Relaxed crystal structures

Zr3Ti (Pm-3m), relaxed in r2SCAN:
{"group": "Pm-3m", "cell": {"a": 4.449}, "sites": [["Ti", "1a", 0, 0, 0], ["Zr", "3c", 0, 0.5, 0.5]]}

Zr6TlAl (P4/mmm), relaxed in r2SCAN:
{"group": "P4/mmm", "cell": {"a": 4.422, "c": 8.868}, "sites": [["Zr", "1a", 0, 0, 0], ["Zr", "1b", 0, 0, 0.5], ["Zr", "4i", 0, 0.5, 0.2579], ["Tl", "1c", 0.5, 0.5, 0], ["Al", "1d", 0.5, 0.5, 0.5]]}
